Relaxed structures: P63/mmc V2GaC(0001) on Imma BaAg2(011)

8 cells of V2GaC(0001) on 2 of BaAg2(011), with [1-100] along [100]; the film is strained by −0.7% and −1.9% in the plane and +1.0% along its normal. The learned potential PET-MAD placed the film on the substrate, for up to three pairs of terminations. DFT then relaxed up to 6 Å on each side of the interface, with the rest of the substrate held and the rest of the film rigid, and the same atoms of each slab alone.

The interface (16 Ag, 8 Ba, 16 C, 16 Ga and 32 V atoms), relaxed in r2SCAN+rVV10:
88
Lattice="4.9495 0 0 0 11.5626 0 0 0 35.84" pbc="T T F"
Ba 0.002 2.184 6.547
Ba 2.477 7.965 6.547
Ag 0.004 5.672 6.982
Ag 2.479 11.453 6.982
Ag 2.479 4.563 7.599
Ag 0.004 10.345 7.599
Ag 2.478 2.035 8.906
Ag 0.004 7.817 8.906
Ag 0.003 0.983 9.886
Ag 2.478 6.764 9.886
Ba 4.947 4.423 10.005
Ba 2.472 10.204 10.005
Ag 2.465 5.18 12.219
Ag 0.004 10.961 12.217
Ba 2.478 1.813 12.625
Ba 4.939 7.593 12.626
Ag 0.001 4.134 13.463
Ag 2.47 9.918 13.458
Ba 2.466 5.333 15.497
Ba 0.003 11.117 15.496
Ag 4.758 3.056 16.12
Ag 2.675 8.83 16.106
Ag 2.277 1.83 16.245
Ag 0.207 7.62 16.234
V 1.297 0.341 18.524
V 3.772 1.775 18.496
V 1.283 3.241 18.505
V 3.778 4.672 18.524
V 1.254 6.121 18.528
V 3.74 7.571 18.512
V 1.288 9.008 18.518
V 3.728 10.456 18.528
C 2.939 0.343 19.599
C 0.472 1.786 19.587
C 2.945 3.23 19.579
C 0.465 4.674 19.603
C 2.925 6.12 19.587
C 0.448 7.572 19.604
C 2.927 9.009 19.609
C 0.451 10.456 19.586
V 4.591 0.343 20.722
V 2.123 1.789 20.72
V 4.591 3.229 20.725
V 2.115 4.673 20.723
V 4.582 6.118 20.732
V 2.108 7.565 20.731
V 4.582 9.014 20.728
V 2.106 10.461 20.735
Ga 1.296 0.344 22.833
Ga 3.769 1.786 22.834
Ga 1.295 3.229 22.833
Ga 3.77 4.674 22.834
Ga 1.29 6.117 22.834
Ga 3.767 7.567 22.836
Ga 1.291 9.013 22.836
Ga 3.765 10.461 22.835
V 4.587 0.34 24.928
V 2.112 1.785 24.928
V 4.587 3.231 24.928
V 2.112 4.676 24.928
V 4.587 6.121 24.928
V 2.112 7.567 24.928
V 4.587 9.012 24.928
V 2.112 10.457 24.928
C 2.934 0.34 26.049
C 0.46 1.785 26.049
C 2.934 3.231 26.049
C 0.46 4.676 26.049
C 2.934 6.121 26.049
C 0.46 7.566 26.049
C 2.934 9.012 26.049
C 0.46 10.457 26.049
V 1.285 0.34 27.164
V 3.759 1.785 27.164
V 1.285 3.23 27.164
V 3.759 4.675 27.164
V 1.285 6.121 27.164
V 3.759 7.566 27.164
V 1.285 9.011 27.164
V 3.759 10.457 27.164
Ga 4.593 0.343 29.269
Ga 2.118 1.789 29.269
Ga 4.593 3.234 29.269
Ga 2.118 4.679 29.269
Ga 4.593 6.125 29.269
Ga 2.118 7.57 29.269
Ga 4.593 9.015 29.269
Ga 2.118 10.461 29.269

The slab of Imma BaAg2(011) alone (16 Ag and 8 Ba atoms), relaxed in r2SCAN+rVV10:
24
Lattice="4.9495 0 0 0 11.5626 0 0 0 22.4" pbc="T T F"
Ba 0.002 2.184 6.574
Ba 2.477 7.965 6.574
Ag 0.004 5.672 7.009
Ag 2.479 11.453 7.009
Ag 2.479 4.563 7.626
Ag 0.004 10.345 7.626
Ag 2.478 2.035 8.933
Ag 0.004 7.817 8.933
Ag 0.003 0.983 9.913
Ag 2.478 6.764 9.913
Ba 4.947 4.423 10.032
Ba 2.472 10.204 10.032
Ba 2.473 1.907 12.368
Ba 4.948 7.688 12.368
Ag 2.477 5.357 12.48
Ag 0.002 11.139 12.48
Ag 0.001 4.302 13.478
Ag 2.476 10.083 13.478
Ag 0.001 1.77 14.777
Ag 2.475 7.552 14.777
Ag 2.476 0.667 15.398
Ag 0.002 6.448 15.398
Ba 2.474 4.144 15.826
Ba 0 9.925 15.826

The strained slab of P63/mmc V2GaC(0001) alone (16 C, 16 Ga and 32 V atoms), relaxed in r2SCAN+rVV10:
64
Lattice="4.9495 0 0 0 11.5626 0 0 0 24" pbc="T T F"
V 1.282 0.345 6.64
V 3.757 1.791 6.64
V 1.282 3.236 6.64
V 3.757 4.681 6.64
V 1.282 6.127 6.64
V 3.757 7.572 6.64
V 1.282 9.017 6.64
V 3.757 10.463 6.64
C 2.936 0.345 7.685
C 0.461 1.791 7.685
C 2.936 3.236 7.685
C 0.461 4.681 7.685
C 2.936 6.127 7.685
C 0.461 7.572 7.685
C 2.936 9.017 7.685
C 0.461 10.463 7.685
V 4.59 0.345 8.827
V 2.115 1.791 8.827
V 4.59 3.236 8.827
V 2.115 4.681 8.827
V 4.59 6.127 8.827
V 2.115 7.572 8.827
V 4.59 9.017 8.827
V 2.115 10.463 8.827
Ga 1.295 0.346 10.943
Ga 3.77 1.791 10.943
Ga 1.295 3.236 10.943
Ga 3.77 4.682 10.943
Ga 1.295 6.127 10.943
Ga 3.77 7.572 10.943
Ga 1.295 9.018 10.943
Ga 3.77 10.463 10.943
V 4.586 0.346 13.034
V 2.111 1.791 13.034
V 4.586 3.236 13.034
V 2.111 4.682 13.034
V 4.586 6.127 13.034
V 2.111 7.572 13.034
V 4.586 9.018 13.034
V 2.111 10.463 13.034
C 2.934 0.346 14.154
C 0.459 1.791 14.154
C 2.934 3.236 14.154
C 0.459 4.682 14.154
C 2.934 6.127 14.154
C 0.459 7.572 14.154
C 2.934 9.018 14.154
C 0.459 10.463 14.154
V 1.284 0.345 15.27
V 3.759 1.791 15.27
V 1.284 3.236 15.27
V 3.759 4.681 15.27
V 1.284 6.127 15.27
V 3.759 7.572 15.27
V 1.284 9.017 15.27
V 3.759 10.463 15.27
Ga 4.592 0.349 17.374
Ga 2.118 1.794 17.374
Ga 4.592 3.24 17.374
Ga 2.118 4.685 17.374
Ga 4.592 6.13 17.374
Ga 2.118 7.576 17.374
Ga 4.592 9.021 17.374
Ga 2.118 10.466 17.374

The interface (16 Ag, 8 Ba, 16 C, 16 Ga and 32 V atoms), relaxed in r2SCAN+rVV10:
88
Lattice="4.9495 0 0 0 11.5626 0 0 0 35.84" pbc="T T F"
Ba 0.002 2.184 6.594
Ba 2.477 7.965 6.594
Ag 0.004 5.672 7.029
Ag 2.479 11.453 7.029
Ag 2.479 4.563 7.646
Ag 0.004 10.345 7.646
Ag 2.478 2.035 8.953
Ag 0.004 7.817 8.953
Ag 0.003 0.983 9.932
Ag 2.478 6.764 9.932
Ba 4.947 4.423 10.052
Ba 2.472 10.204 10.052
Ag 2.48 5.15 12.232
Ag 4.935 10.932 12.261
Ba 2.47 1.759 12.754
Ba 4.945 7.555 12.784
Ag 0.012 4.105 13.438
Ag 2.445 9.871 13.505
Ba 2.487 5.117 15.514
Ba 4.893 10.913 15.576
Ag 0.042 2.808 16.01
Ag 2.371 8.55 16.121
Ag 2.509 1.713 16.387
Ag 4.855 7.348 16.376
Ga 3.741 2.9 18.443
Ga 1.293 3.984 18.418
Ga 3.992 5.747 18.441
Ga 1.495 6.977 18.429
Ga 3.816 8.7 18.422
Ga 1.389 9.816 18.424
Ga 3.635 0.028 18.518
Ga 1.15 1.077 18.499
V 2.197 5.583 20.542
V 4.633 1.292 20.623
V 2.172 2.689 20.587
V 4.662 4.168 20.573
V 4.675 7.081 20.568
V 2.191 8.498 20.585
V 4.66 9.982 20.567
V 2.158 11.378 20.622
C 2.989 1.268 21.724
C 0.527 2.727 21.706
C 3.004 4.155 21.679
C 0.542 5.619 21.668
C 3.016 7.047 21.668
C 0.537 8.514 21.683
C 3.009 9.941 21.7
C 0.513 11.403 21.721
V 1.345 1.277 22.834
V 3.822 2.732 22.824
V 1.356 4.175 22.805
V 3.835 5.613 22.799
V 1.365 7.049 22.802
V 3.837 8.499 22.808
V 1.35 9.941 22.822
V 3.82 11.386 22.83
Ga 4.646 1.275 24.915
Ga 2.171 2.72 24.915
Ga 4.646 4.165 24.915
Ga 2.171 5.611 24.915
Ga 4.646 7.056 24.915
Ga 2.171 8.502 24.915
Ga 4.646 9.947 24.915
Ga 2.171 11.392 24.915
V 1.345 1.276 27.026
V 3.819 2.722 27.026
V 1.345 4.167 27.026
V 3.819 5.612 27.026
V 1.345 7.058 27.026
V 3.819 8.503 27.026
V 1.345 9.948 27.026
V 3.819 11.394 27.026
C 2.995 1.277 28.146
C 0.52 2.722 28.146
C 2.995 4.168 28.146
C 0.52 5.613 28.146
C 2.995 7.058 28.146
C 0.52 8.504 28.146
C 2.995 9.949 28.146
C 0.52 11.394 28.146
V 4.645 1.274 29.212
V 2.17 2.719 29.212
V 4.645 4.165 29.212
V 2.17 5.61 29.212
V 4.645 7.055 29.212
V 2.17 8.501 29.212
V 4.645 9.946 29.212
V 2.17 11.391 29.212

The strained slab of P63/mmc V2GaC(0001) alone (16 C, 16 Ga and 32 V atoms), relaxed in r2SCAN+rVV10:
64
Lattice="4.9495 0 0 0 11.5626 0 0 0 24" pbc="T T F"
Ga 1.35 1.258 6.633
Ga 3.825 2.703 6.633
Ga 1.35 4.149 6.633
Ga 3.825 5.594 6.633
Ga 1.35 7.039 6.633
Ga 3.825 8.485 6.633
Ga 1.35 9.93 6.633
Ga 3.825 11.375 6.633
V 4.647 1.257 8.739
V 2.172 2.703 8.739
V 4.647 4.148 8.739
V 2.172 5.593 8.739
V 4.647 7.038 8.739
V 2.172 8.484 8.739
V 4.647 9.929 8.739
V 2.172 11.374 8.739
C 2.996 1.257 9.864
C 0.521 2.703 9.864
C 2.996 4.148 9.864
C 0.521 5.593 9.864
C 2.996 7.038 9.864
C 0.521 8.484 9.864
C 2.996 9.929 9.864
C 0.521 11.374 9.864
V 1.346 1.257 10.981
V 3.82 2.703 10.981
V 1.346 4.148 10.981
V 3.82 5.593 10.981
V 1.346 7.038 10.981
V 3.82 8.484 10.981
V 1.346 9.929 10.981
V 3.82 11.374 10.981
Ga 4.641 1.256 13.073
Ga 2.166 2.701 13.073
Ga 4.641 4.146 13.073
Ga 2.166 5.592 13.073
Ga 4.641 7.037 13.073
Ga 2.166 8.482 13.073
Ga 4.641 9.928 13.073
Ga 2.166 11.373 13.073
V 1.34 1.257 15.184
V 3.814 2.703 15.184
V 1.34 4.148 15.184
V 3.814 5.593 15.184
V 1.34 7.039 15.184
V 3.814 8.484 15.184
V 1.34 9.929 15.184
V 3.814 11.375 15.184
C 2.99 1.258 16.304
C 0.516 2.703 16.304
C 2.99 4.149 16.304
C 0.516 5.594 16.304
C 2.99 7.039 16.304
C 0.516 8.485 16.304
C 2.99 9.93 16.304
C 0.516 11.375 16.304
V 4.64 1.255 17.37
V 2.166 2.7 17.37
V 4.64 4.145 17.37
V 2.166 5.591 17.37
V 4.64 7.036 17.37
V 2.166 8.481 17.37
V 4.64 9.927 17.37
V 2.166 11.372 17.37
